Relaxed structures: amorphous SiO2/HfO2 with an oxide layer of 75% Ta and 25% Nd

Each slab has the added oxide between SiO2 below and HfO2 above. Learned potentials melted, quenched and relaxed it. DFT then relaxed only its middle, for up to 12 steps.

A slab (Hf24Nd2O114Si24Ta6), relaxed in r2SCAN:
170
Lattice="10.5 0 0 0 10.5 0 0 0 30" pbc="T T F"
O 4.412 6.795 5.409
O 7.144 5.593 5.51
O 6.762 8.245 5.548
O 9.366 8.758 5.557
O 7.743 0.365 5.743
O 1.712 7.989 5.739
O 1.966 5.513 5.945
Si 6.051 6.814 5.924
O 9.973 4.476 5.991
Si 2.872 6.86 6.129
Si 7.913 9.271 6.137
O 7.751 3.126 6.288
Si 8.308 4.665 6.314
O 5.55 1.588 6.418
Si 0.274 8.526 6.377
Si 7.18 1.645 6.618
Si 0.908 4.649 6.851
O 0.64 10.018 6.868
O 3.124 0.401 6.969
O 1.903 3.441 7.374
Si 4.538 0.977 7.536
O 5.881 6.712 7.536
O 10.245 7.582 7.576
O 8.402 5.485 7.711
O 3.268 7.054 7.707
Si 1.796 0.036 7.839
O 7.734 9.245 7.786
O 4.245 4.676 7.911
O 7.498 1.3 8.196
O 0.429 5.288 8.283
Si 4.544 6.226 8.294
Si 3.195 3.532 8.386
Si 9.655 6.299 8.361
O 5.365 10.351 8.387
O 4.045 2.17 8.494
O 1.057 1.199 8.733
Si 6.973 10.341 8.745
O 2.264 9.379 8.884
O 9.479 6.853 9.828
O 2.831 3.974 9.928
O 4.802 6.294 9.895
Si 0.656 1.365 10.258
O 7.136 10.049 10.29
O 0.438 2.955 10.392
Si 2.141 9.469 10.537
O 9.749 0.788 10.835
O 7.22 6.691 10.832
O 1.837 0.504 10.976
O 3.574 8.963 11.03
Si 8.736 6.261 11.121
O 8.983 4.655 11.16
Si 5.726 6.254 11.228
O 0.955 8.645 11.384
Si 2.57 4.093 11.515
Si 10.285 3.821 11.593
O 1.075 4.787 11.926
Si 7.108 10.114 11.91
O 6.012 4.901 12.095
O 2.611 2.644 12.237
O 5.137 7.32 12.293
O 7.686 1.058 12.401
Si 9.3 1.206 12.379
O 3.537 5.072 12.362
O 9.487 6.875 12.397
Si 4.429 8.773 12.39
O 8.174 9.015 12.427
O 5.602 9.889 12.442
O 9.811 2.716 12.691
Ta 10.073 8.698 12.737
O 10.062 0.084 13.274
O 3.4 8.709 13.629
Ta 5.303 4.577 13.847
Nd 2.314 6.468 13.773
Si 2.852 2.534 13.863
O 4.46 2.955 14.024
O 0.362 8.044 14.296
O 2.718 1.048 14.403
O 1.963 3.76 14.48
O 6.923 4.271 14.807
O 4.324 5.769 14.849
O 8.444 2.071 15.2
O 9.612 4.522 15.261
Hf 3.612 10.029 15.42
O 5.569 10.424 15.38
Si 8.282 3.674 15.517
O 1.458 6.251 15.918
O 4.679 8.239 16.039
O 10.347 9.89 15.951
Hf 0.94 4.212 16.178
O 7.503 7.752 16.223
Ta 9.527 1.012 16.396
O 0.414 2.244 16.352
Ta 0.47 8.125 16.398
O 2.297 8.549 16.408
Ta 6.249 9.119 16.603
O 7.918 10.371 16.921
O 2.875 4.077 17.027
O 3.388 0.328 17.201
O 8.108 3.682 17.169
Nd 3.629 6.582 17.241
O 9.784 7.006 17.312
Hf 7.834 6.86 18.042
O 5.926 7.55 18.205
O 9.484 1.228 18.319
O 0.677 4.504 18.324
O 0.695 8.995 18.354
O 5.916 9.921 18.374
O 6.279 4.95 18.567
Hf 2.496 10.088 18.749
Hf 2.492 3.53 18.848
O 1.701 1.598 18.913
O 6.84 1.853 18.897
Hf 7.851 0.015 18.977
Ta 7.655 3.635 19.014
O 3.48 8.284 19.048
O 8.415 8.427 19.193
O 3.381 5.433 19.362
O 8.604 5.459 19.389
O 4.148 3.064 19.892
Hf 5.218 8.654 19.913
O 3.969 0.043 20.121
Hf 0.079 1.56 20.122
O 9.201 3.171 20.105
Hf 10.418 5.014 20.111
Hf 5.278 1.489 20.245
Hf 5.101 5.067 20.22
Hf 10.286 8.711 20.153
O 0.625 6.865 20.544
O 9.236 10.497 20.467
O 1.206 10.217 20.616
O 1.205 3.428 20.668
O 6.498 3.497 20.711
O 5.99 6.855 20.687
O 6.521 10.313 20.698
O 5.191 1.604 22.324
O 10.445 1.602 22.3
O 5.19 5.103 22.323
O 10.444 5.101 22.3
O 5.19 8.602 22.324
O 10.443 8.602 22.3
O 2.473 1.596 22.509
O 7.718 1.605 22.508
O 2.472 5.098 22.506
O 7.717 5.102 22.508
O 2.473 8.598 22.509
O 7.715 8.603 22.51
Hf 1.358 3.347 22.785
Hf 6.603 3.353 22.806
Hf 1.358 6.848 22.785
Hf 6.603 6.852 22.805
Hf 1.358 10.347 22.788
Hf 6.603 10.354 22.805
Hf 3.938 1.596 23.907
Hf 9.195 1.602 23.888
Hf 3.937 5.097 23.905
Hf 9.195 5.101 23.887
Hf 3.938 8.597 23.907
Hf 9.194 8.601 23.887
O 2.79 3.347 24.323
O 10.489 3.349 24.256
O 5.234 3.35 24.281
O 8.049 3.354 24.324
O 2.79 6.846 24.323
O 5.234 6.848 24.28
O 8.048 6.851 24.322
O 10.487 6.852 24.254
O 2.79 10.346 24.328
O 5.233 10.351 24.279
O 8.047 10.355 24.323
O 10.486 10.352 24.255

A slab (Hf24Nd2O114Si24Ta6), relaxed in r2SCAN:
170
Lattice="10.5 0 0 0 10.5 0 0 0 29" pbc="T T F"
O 4.008 6.889 5.031
O 0.987 2.714 5.169
O 1.86 5.415 5.157
O 1.375 8.033 5.215
O 0.278 0.039 5.361
O 5.607 4.732 5.401
O 6.736 7.254 5.416
Si 2.464 6.873 5.627
O 9.162 8.438 5.569
Si 5.41 6.345 5.725
O 5.872 1.86 5.752
Si 0.933 4.253 5.79
O 9.908 4.815 5.896
Si 0.179 8.973 5.868
Si 1.073 1.298 6.02
O 6.916 9.828 6.014
O 2.594 0.757 6.242
Si 6.163 3.413 6.218
O 7.766 3.491 6.237
Si 7.649 8.38 6.206
Si 6.219 0.589 6.749
Si 8.824 4.387 7.036
O 2.664 7.051 7.247
O 1.383 4.031 7.32
O 5.21 6.527 7.323
O 4.829 0.07 7.445
O 0.377 8.959 7.466
O 0.527 1.597 7.55
Si 3.307 0.58 7.697
O 5.564 3.476 7.719
O 8.032 5.595 7.716
O 7.77 8.082 7.817
O 7.292 1.156 7.861
Si 3.836 6.4 8.174
O 3.392 2.081 8.319
Si 0.557 3.048 8.299
O 9.531 3.603 8.277
O 3.46 4.846 8.297
Si 4.21 3.451 8.583
O 2.446 10.055 8.659
Si 7.957 6.824 8.805
Si 1.032 9.319 8.915
Si 7.226 0.831 9.424
O 9.351 6.732 9.627
O 4.14 7.121 9.611
O 5.742 0.274 9.761
O 0.986 2.878 9.821
O 1.119 7.965 9.83
O 0.25 10.414 9.813
O 6.758 7.017 9.908
O 8.236 10.167 9.93
O 4.637 3.351 10.122
O 1.183 5.4 10.307
O 7.417 2.119 10.402
Si 0.246 6.745 10.463
Si 5.357 7.341 10.691
Si 9.558 10.312 10.884
Si 1.208 3.923 11.033
Si 5.348 0.042 11.291
O 5.195 8.884 11.424
Si 4.078 2.825 11.538
O 4.2 1.165 11.654
O 2.568 3.381 11.722
O 9.281 1.107 11.839
Si 7.773 1.696 11.944
O 5.284 6.277 11.902
O 9.834 9.14 11.911
O 10.377 6.71 12.063
O 0.089 3.988 12.198
O 6.619 0.464 12.299
O 4.989 3.616 12.596
O 7.704 2.86 12.992
Si 5.217 5.155 13.112
Ta 10.393 5.391 13.515
O 1.757 8.169 13.592
Hf 10.316 8.74 13.784
O 6.612 5.099 13.939
O 3.963 5.532 14.022
O 1.487 5.416 14.291
O 8.402 9.537 14.311
Nd 5.973 9.504 14.493
Ta 2.861 7.04 14.606
O 9.708 7.024 14.645
O 4.391 8.039 14.739
Ta 7.454 3.554 14.806
O 9.236 4.577 14.754
O 4.372 0.565 14.952
O 8.502 1.892 15.334
O 5.81 2.814 15.31
O 0.185 10.133 15.265
Ta 8.836 0.148 15.816
Ta 4.381 1.877 16.263
O 2.136 7.244 16.275
O 7.19 7.194 16.412
O 7.037 10.167 16.398
Hf 8.916 6.221 16.472
O 7.695 4.358 16.58
O 2.558 2.265 16.829
Nd 1.317 0.244 17.435
O 9.955 7.635 17.517
O 4.82 0.661 17.616
O 9.407 10.292 17.635
O 4.966 3.027 17.785
O -0.001 5.123 17.761
O 0.062 2.112 17.948
O 5.374 5.505 17.939
O 2.576 5.245 17.99
Hf 1.418 6.936 18.136
O 5.052 8.644 18.067
Hf 1.459 3.569 18.22
Ta 6.311 7.18 18.168
O 7.401 1.809 18.251
Hf 6.78 3.814 18.336
O 1.9 8.846 18.449
Hf 6.71 10.373 18.446
O 7.889 5.872 18.575
O 7.601 8.488 18.832
O 2.889 0.429 19.377
Hf 9.52 8.98 19.389
Hf 9.22 1.713 19.468
Hf 4.27 1.859 19.463
Hf 4.035 5.283 19.496
O 2.941 3.382 19.602
Hf 9.492 5.217 19.592
Hf 3.663 9.01 19.557
O 8.309 3.584 19.703
O 2.961 7.039 19.679
O 0.177 0.097 19.897
O 8.157 0.055 19.916
O 0.043 7.079 19.93
O 5.389 0.07 20.003
O 0.353 3.704 19.971
O 5.53 3.69 20.038
O 5.57 6.922 20.004
O 4.307 1.842 21.628
O 9.557 1.845 21.617
O 4.306 5.341 21.628
O 9.56 5.347 21.614
O 4.303 8.849 21.629
O 9.557 8.856 21.614
O 1.588 1.846 21.82
O 6.835 1.843 21.822
O 1.589 5.343 21.816
O 6.835 5.346 21.814
O 1.586 8.848 21.821
O 6.832 8.846 21.815
Hf 0.472 0.098 22.102
Hf 5.718 0.095 22.111
Hf 0.474 3.594 22.099
Hf 5.721 3.594 22.108
Hf 0.476 7.095 22.097
Hf 5.72 7.095 22.109
Hf 3.058 1.843 23.214
Hf 8.312 1.844 23.205
Hf 3.057 5.341 23.212
Hf 8.311 5.346 23.199
Hf 3.056 8.845 23.215
Hf 8.31 8.846 23.2
O 1.911 0.096 23.635
O 4.354 0.094 23.59
O 7.164 0.093 23.633
O 9.606 0.098 23.577
O 1.91 3.595 23.635
O 4.355 3.591 23.584
O 7.165 3.599 23.63
O 9.605 3.597 23.57
O 1.913 7.092 23.63
O 4.355 7.093 23.584
O 7.166 7.097 23.628
O 9.608 7.098 23.567

A slab (Hf24Nd2O114Si24Ta6), relaxed in r2SCAN:
170
Lattice="10.5 0 0 0 10.5 0 0 0 30" pbc="T T F"
O 7.545 0.778 5.424
O 10.329 0.141 5.54
O 1.851 8.677 5.652
O 4.796 1.503 5.768
O 2.276 0.732 5.918
O 6.737 3.185 5.936
O 2.401 5.958 5.87
O 8.548 8.969 6.148
Si 8.825 0.057 6.153
Si 6.364 1.635 6.181
O 4.416 7.71 6.153
Si 1.202 10.078 6.246
O 6.147 5.694 6.348
Si 2.773 7.508 6.306
O 2.776 3.269 6.428
Si 3.366 1.736 6.535
Si 2.027 4.667 6.838
O 0.393 4.509 6.884
Si 6.69 4.343 7.049
O 9.346 6.672 7.089
Si 5.548 6.995 7.11
Si 8.456 7.984 7.413
O 8.212 4.478 7.591
O 6.854 7.806 7.622
O 8.913 0.657 7.685
Si 9.656 5.201 7.7
O 6.475 1.238 7.764
O 0.888 9.844 7.836
O 2.497 7.604 7.905
O 3.584 1.217 8.051
O 5.593 3.934 8.191
O 2.55 5.073 8.326
O 4.798 6.534 8.47
Si 7.773 1.135 8.747
O 9.142 8.653 8.718
Si 3.217 6.475 8.816
Si 0.05 9.358 9.138
O 10.115 5.268 9.247
O 8.269 2.515 9.426
Si 3.726 1.42 9.632
Si 5.34 3.809 9.77
O 7.294 0.221 10.011
O 5.118 2.204 10.021
O 0.837 8.248 10.041
O 2.496 2.336 10.126
O 10.225 0.041 10.227
O 4.009 4.465 10.367
O 3.086 6.861 10.354
O 3.774 0.029 10.451
O 6.689 4.368 10.498
Si 7.908 3.338 10.781
Si 10.422 4.952 10.802
Si 2.806 3.592 11.137
O 1.403 4.425 11.145
O 9.261 3.961 11.354
Si 7.183 0.655 11.578
O 10.253 6.335 11.604
Si 0.555 7.724 11.559
O 7.207 2.28 11.802
Si 3.418 7.196 11.897
Si 4.253 10.119 11.946
Si 10.041 10.356 11.852
O 4.344 8.528 11.991
O 5.758 0.234 12.24
O 8.531 0.197 12.307
O 10.128 8.807 12.279
O 3.384 3.112 12.522
O 1.9 7.582 12.46
O 0.696 0.699 12.595
O 3.917 6.076 12.875
O 3.299 0.238 13.107
Nd 5.376 2.778 13.638
Si 1.798 0.43 13.781
O 7.039 4.372 13.943
O 7.289 1.489 14.483
O 1.404 9.633 14.627
Nd 2.538 5.838 14.684
O 1.766 1.69 14.788
O 4.284 4.311 14.97
O 7.476 7.202 15.133
O 1.07 4.204 15.347
Ta 7.443 5.367 15.403
Ta 8.155 0.96 15.935
O 4.945 2.05 15.949
O 9.34 9.882 15.886
O 9.576 2.18 16.075
O 6.699 9.796 16.121
O 9.086 5.065 16.187
Ta 0.968 2.632 16.257
O 2.208 7.61 16.252
Hf 0.901 9.237 16.499
Hf 8.123 8.388 16.632
Ta 4.309 3.721 16.738
O 6.172 5.017 16.761
Hf 5.134 0.283 17.004
O 3.247 5.342 16.951
O 10.051 7.593 16.953
O 3.337 10.048 17.077
O 2.677 2.843 17.228
O 1 0.63 17.329
O 7.048 1.391 17.49
Hf 9.806 5.746 17.963
Hf 2.9 6.934 17.998
O 7.777 6.858 18.019
O 0.371 3.791 18.067
O 4.949 6.976 18.422
O 8.334 9.337 18.544
O 5.063 4.135 18.589
O 1.545 8.82 18.576
O 5.546 9.724 18.663
Hf 2.485 0.341 18.785
O 4.263 1.512 18.822
O 8.155 4.602 18.752
Ta 6.408 5.672 18.866
O 1.304 5.985 18.892
Hf 7.332 0.449 19.285
O 8.951 1.57 19.53
O 1.564 1.919 19.745
Ta 1.281 3.704 19.777
O 9.766 6.795 19.886
O 3.108 7.362 20.111
Hf 4.874 8.439 20.102
Hf 4.796 2.933 20.159
Hf 8.267 3.217 20.209
Hf 1.052 7.829 20.248
Hf 8.357 8.153 20.176
O 6.567 7.029 20.298
O 6.55 1.967 20.381
O 3.047 4.149 20.509
O 3.258 9.887 20.517
O 10.138 4.148 20.646
O 6.43 4.463 20.582
O 10.095 9.249 20.682
O 6.757 9.591 20.741
O 1.34 3.162 22.288
O 4.841 3.162 22.285
O 8.344 3.164 22.284
O 1.333 8.414 22.281
O 4.842 8.412 22.281
O 8.352 8.414 22.281
O 1.34 0.441 22.475
O 4.841 0.437 22.477
O 8.343 0.44 22.472
O 1.339 5.688 22.477
O 4.84 5.687 22.478
O 8.341 5.69 22.473
Hf 3.088 4.573 22.771
Hf 6.591 4.574 22.767
Hf 10.089 4.571 22.768
Hf 3.088 9.826 22.764
Hf 6.594 9.825 22.762
Hf 10.091 9.821 22.766
Hf 1.34 1.907 23.87
Hf 4.842 1.909 23.867
Hf 8.343 1.907 23.866
Hf 1.338 7.16 23.865
Hf 4.841 7.159 23.864
Hf 8.343 7.159 23.863
O 3.091 3.202 24.243
O 6.593 3.201 24.238
O 10.087 3.199 24.242
O 3.087 8.453 24.232
O 6.593 8.452 24.232
O 10.091 8.451 24.244
O 3.091 0.761 24.291
O 6.592 0.76 24.29
O 10.091 0.756 24.293
O 3.089 6.013 24.293
O 6.591 6.012 24.291
O 10.088 6.008 24.293

A slab (Hf24Nd2O114Si24Ta6), relaxed in r2SCAN:
170
Lattice="10.5 0 0 0 10.5 0 0 0 30" pbc="T T F"
O 6.318 6.711 5.431
O 3.939 5.173 5.454
O 8.316 8.392 5.61
O 1.421 1.264 5.685
O 1.202 4.577 5.75
O 9.181 1.003 5.752
O 3.978 0.631 5.886
O 8.992 4.563 5.948
O 5.67 9.144 5.918
O 0.269 9.429 5.886
O 10.44 6.802 5.958
O 6.534 1.057 6.11
Si 5.37 5.598 6.123
Si 6.825 8.054 6.193
Si 0.126 0.5 6.269
O 6.305 4.277 6.28
Si 2.709 4.539 6.342
Si 9.786 8.22 6.316
Si 10.389 5.257 6.431
Si 5.329 0.082 6.561
Si 2.78 1.459 6.554
O 3.137 3.019 6.639
Si 7.97 1.132 6.833
Si 7.769 4.099 6.938
O 8.038 2.604 7.468
O 4.993 6.322 7.524
O 2.613 5.385 7.726
O 7.034 8.044 7.822
O 0.086 0.824 7.881
O 9.595 8.329 7.932
O 8.042 10.459 7.945
O 2.591 0.856 8.056
O 10.423 5.112 8.065
O 5.168 0.045 8.184
O 7.86 4.992 8.288
Si 8.206 8.943 8.51
Si 3.793 6.082 8.567
Si 1.27 0.757 8.982
Si 9.235 4.966 9.157
O 3.326 7.496 9.234
Si 4.984 0.635 9.691
O 4.19 4.955 9.675
O 1.352 2.131 9.827
O 4.61 2.252 9.778
O 9.338 6.324 10.036
O 0.843 10.089 10.008
O 3.722 10.152 10.107
O 9.414 3.757 10.201
O 8.158 8.611 10.155
Si 3.537 8.573 10.447
O 6.273 0.427 10.589
Si 4.335 3.635 10.606
Si 8.304 7.104 10.966
O 6.964 6.199 11.09
O 4.88 8.132 11.179
Si 1.79 2.285 11.375
O 2.994 3.345 11.492
O 2.26 8.597 11.487
Si 1.351 9.935 11.569
O 5.473 4.068 11.694
Si 9.549 3.426 11.792
Nd 7.946 10.385 11.911
O 2.153 0.808 11.959
O 8.385 2.375 12.178
O 0.476 2.745 12.161
Si 6.192 5.392 12.31
O 8.85 7.351 12.471
O 0.019 9.882 12.52
Si 5.299 8.09 12.74
O 9.61 4.729 12.766
O 5.251 6.488 13.044
O 6.624 8.928 12.986
O 7.186 4.898 13.47
O 4.114 8.749 13.644
Ta 8.995 6.099 14.009
O 8.645 0.505 14.099
Nd 7.751 2.768 14.382
O 1.902 10.072 14.441
Ta 10.395 10.46 14.468
O 10.469 6.753 14.83
O 7.761 7.168 15.165
Ta 3.284 9.149 15.238
O 0.353 1.58 15.264
O 8.781 4.526 15.453
O 6.125 1.97 15.692
O 2.321 7.729 15.864
O 10.076 9.297 15.875
O 5.085 7.918 16.067
O 4.408 10.439 16.264
Ta 6.812 8.159 16.422
O 6.979 10.031 16.355
Si 5.839 0.699 16.567
Hf 0.465 7.741 16.743
Hf 1.367 1.885 16.952
O 0.511 3.724 16.961
O 9.593 6.344 17.183
O 2.14 10.463 17.222
Ta 9.288 4.306 17.283
O 3.146 2.762 17.353
O 8.667 2.561 17.773
O 5.552 0.918 18.191
O 7.155 7.916 18.314
O 7.596 5.088 18.425
O 1.884 7.791 18.374
Hf 3.642 10.235 18.478
O 0.511 1.532 18.731
O 2.313 4.971 18.722
O 9.98 8.378 18.656
O 4.813 4.958 18.775
O 4.561 8.421 18.775
Ta 3.544 3.467 19.042
O 9.952 4.899 19.113
Hf 3.431 6.683 19.119
Hf 8.85 6.718 19.101
O 3.471 1.468 19.549
Hf 9.037 1.794 19.597
O 7.688 0.361 19.904
Hf 6.457 4.812 20.078
Hf 0.863 8.463 20.145
O 2.345 9.88 20.071
Hf 6.024 1.356 20.215
O 7.43 2.973 20.194
Hf 6.083 8.272 20.181
Hf 0.974 4.942 20.325
Hf 1.527 1.251 20.452
O 2.231 3.288 20.493
O 7.389 6.648 20.538
O 4.967 3.23 20.584
O 2.174 6.691 20.63
O 4.88 6.728 20.676
O 10.154 6.755 20.747
O 5.145 10.079 20.715
O 10.388 10.335 20.733
O 10.233 2.946 20.805
O 0.896 1.404 22.382
O 6.146 1.405 22.384
O 0.896 4.914 22.38
O 6.146 4.91 22.384
O 0.898 8.412 22.381
O 6.147 8.411 22.384
O 3.619 1.414 22.578
O 8.868 1.415 22.578
O 3.619 4.914 22.579
O 8.868 4.914 22.576
O 3.619 8.413 22.577
O 8.87 8.412 22.577
Hf 4.733 3.164 22.871
Hf 9.982 3.165 22.867
Hf 4.734 6.665 22.868
Hf 9.985 6.664 22.865
Hf 4.735 10.164 22.867
Hf 9.985 10.164 22.865
Hf 2.148 1.411 23.967
Hf 7.399 1.411 23.968
Hf 2.148 4.913 23.966
Hf 7.399 4.913 23.969
Hf 2.148 8.412 23.966
Hf 7.4 8.412 23.968
O 0.856 3.165 24.336
O 6.106 3.163 24.342
O 0.855 6.665 24.338
O 6.106 6.667 24.34
O 0.855 10.164 24.338
O 6.106 10.164 24.34
O 3.296 3.163 24.394
O 8.547 3.165 24.394
O 3.296 6.663 24.392
O 8.548 6.662 24.392
O 3.296 10.163 24.391
O 8.547 10.163 24.391

A slab (Hf24Nd2O114Si24Ta6), relaxed in r2SCAN:
170
Lattice="10.5 0 0 0 10.5 0 0 0 30" pbc="T T F"
O 1.486 5.811 5.257
O 2.027 2.975 5.513
O 1.448 0.438 5.55
O 0.643 8.482 5.613
O 9.312 0.175 5.931
O 3.98 1.221 5.928
O 10.128 4.132 6.009
Si 1.259 4.335 5.97
O 6.756 0.891 6.093
Si 2.407 1.551 6.246
Si 1.515 7.2 6.166
O 5.111 9.277 6.174
Si 0.287 9.986 6.172
O 3.102 7.544 6.379
Si 5.26 0.381 6.499
Si 8.188 0.898 6.905
Si 4.492 8.036 7.057
O 8.543 2.497 7.232
O 7.865 5.227 7.186
Si 9.067 4.085 7.265
O 5.612 6.841 7.253
O 1.867 4.511 7.473
O 0.76 6.857 7.572
O 0.387 9.993 7.796
O 2.063 1.444 7.877
O 5.217 0.581 8.099
Si 6.961 6.324 8.052
O 8.077 10.421 8.251
Si 0.943 5.465 8.393
O 10.018 4.666 8.516
O 7.754 7.709 8.484
O 4.125 8.691 8.514
Si 0.948 0.635 8.797
O 10.322 1.768 9.165
Si 7.729 9.156 9.216
Si 4.861 9.972 9.207
O 6.715 5.476 9.418
O 6.255 9.443 9.762
O 1.52 5.67 9.861
O 1.477 10.486 10.172
O 8.323 3.411 10.311
O 4.037 0.028 10.463
Si 9.76 2.605 10.458
O 8.586 9.017 10.61
Si 7.138 4.519 10.669
O 0.43 3.548 11.029
O 5.771 3.795 11.134
O 3.071 3.924 11.116
Si 1.622 4.655 11.158
Si 2.67 10.125 11.218
O 9.533 1.389 11.506
O 2.617 8.588 11.709
O 7.701 5.499 11.844
Si 4.426 4.244 11.975
O 6.382 8.422 12.149
Si 7.896 8.82 12.101
O 1.391 5.561 12.439
O 4.486 5.792 12.378
O 2.611 0.527 12.602
O 8.786 7.585 12.837
Si 9.504 0.646 12.909
Nd 0.77 7.571 12.896
O 8.238 10.166 12.951
Nd 4.536 7.81 13.149
O 4.379 3.303 13.311
Si 7.985 6.159 13.285
O 0.293 10.176 13.276
O 7.085 3.877 13.88
Si 1.805 10.472 13.903
O 9.511 1.793 14.024
O 9.135 5.336 14.127
O 6.758 6.576 14.285
O 2.37 9.035 14.399
Ta 8.634 3.329 14.759
Hf 5.476 3.022 14.857
O 0.375 3.752 15.044
O 0.949 6.932 15.048
O 6.457 9.192 15.041
O 1.721 1.115 15.092
O 4.737 1.213 15.384
O 7.28 2.002 15.45
O 4.482 7.346 15.605
Si 0.998 2.466 15.783
Ta 6.29 7.48 15.988
Hf 10.15 5.801 16.086
Hf 6.727 0.167 16.318
O 8.734 7.287 16.26
O 4.676 4.028 16.388
O 8.721 4.189 16.429
Hf 2.205 7.918 16.416
O 2.433 2.859 16.562
O 0.819 9.293 16.719
O 10.352 2.011 16.834
O 2.448 5.641 16.761
O 3.484 9.604 16.768
O 8.533 10.214 16.808
Ta 3.562 0.868 16.947
Si 3.227 4.276 17.031
O 6.406 6.141 17.443
Hf 9.625 8.739 17.489
O 6.192 8.886 17.473
O 0.423 6.986 17.604
O 5.29 1.114 17.841
O 7.556 2.58 18.016
O 0.33 4.448 17.959
Ta 9.44 3.14 18.156
O 2.677 0.973 18.615
O 3.105 4.212 18.687
O 2.722 7.512 18.668
Hf 1.52 5.842 18.925
O 8.459 4.68 18.99
O 8.009 7.537 18.97
O 7.263 0.298 19.233
Ta 6.934 5.683 19.221
Ta 6.396 2.073 19.386
Hf 6.402 8.885 19.445
O 9.84 1.935 19.557
O 9.806 9.334 19.603
O 5.762 4.129 19.674
O 5.436 7.1 19.895
O 4.646 9.586 20.127
O 0.211 6.4 20.284
O 4.736 1.965 20.386
Hf 3.581 7.76 20.444
Hf 8.88 0.453 20.491
Hf 3.188 0.565 20.475
Hf 3.794 3.844 20.564
Hf 9.178 7.511 20.634
O 2.817 5.763 20.802
O 7.488 2.104 20.937
O 2.4 2.433 21.028
O 7.668 6.109 21.018
O 2.297 9.312 21.037
O 7.694 9.212 21.085
O 3.629 0.583 22.666
O 8.876 0.592 22.654
O 3.633 4.085 22.664
O 8.878 4.09 22.658
O 3.633 7.577 22.669
O 8.88 7.586 22.659
O 1.102 0.578 22.85
O 6.348 0.593 22.858
O 1.103 4.077 22.852
O 6.351 4.095 22.863
O 1.107 7.576 22.857
O 6.351 7.589 22.861
Hf 2.219 2.329 23.143
Hf 7.464 2.342 23.143
Hf 2.221 5.826 23.147
Hf 7.466 5.841 23.147
Hf 2.219 9.329 23.148
Hf 7.464 9.341 23.141
Hf 10.129 0.58 24.238
Hf 10.13 4.078 24.241
Hf 10.131 7.578 24.243
Hf 4.88 0.588 24.252
Hf 4.88 4.088 24.254
Hf 4.882 7.585 24.256
O 3.586 2.337 24.621
O 8.836 2.337 24.614
O 3.583 5.829 24.629
O 8.834 5.836 24.62
O 3.583 9.335 24.627
O 8.833 9.341 24.612
O 0.778 2.326 24.665
O 6.029 2.339 24.674
O 0.775 5.825 24.666
O 6.028 5.841 24.68
O 0.774 9.328 24.666
O 6.026 9.339 24.671
